Relaxed crystal structures

MnSO3F2 (Cc), relaxed in r2SCAN+U:
{"group": "Cc", "cell": {"a": 8.08, "b": 7.39, "c": 7.544, "beta": 117.54}, "sites": [["Mn", "4a", 0.985, 0.503, 0], ["S", "4a", 0.0286, 0.1159, 0.2698], ["O", "4a", 0.1866, -0.0047, 0.3396], ["O", "4a", -0.006, 0.2176, 0.0924], ["O", "4a", 1.0126, 0.2155, 0.4259], ["F", "4a", 0.8576, -0.0193, 0.192], ["F", "4a", 1.0377, 0.572, 0.2766]]}

MnSO3F2 (P-1), relaxed in r2SCAN+U:
{"group": "P-1", "cell": {"a": 5.7, "b": 6.473, "c": 6.108, "alpha": 81.78, "beta": 67.19, "gamma": 99.57}, "sites": [["Mn", "2i", 0.2052, 0.8735, 0.1186], ["S", "2i", 0.9685, 0.6787, 0.7282], ["O", "2i", 0.9637, 0.8344, 0.8814], ["O", "2i", 0.9369, 0.7574, 0.5112], ["O", "2i", 0.8064, 0.4678, 0.8679], ["F", "2i", 0.254, 0.6506, 0.636], ["F", "2i", 0.4885, 0.0085, 0.213]]}

MnSO4·H2O (C2), relaxed in r2SCAN+U:
{"group": "I2", "cell": {"a": 6.445, "b": 6.373, "c": 5.305, "beta": 91.83}, "sites": [["Mn", "2a", 0, 0, 0], ["S", "2b", 0.5, 0.1654, 0], ["O", "4c", 0.3275, 0.0299, 0.9022], ["O", "4c", 0.4252, 0.2962, 0.207], ["O", "2a", 0, 0.3252, 0], ["H", "4c", -0.0722, 0.4121, 0.1201]]}
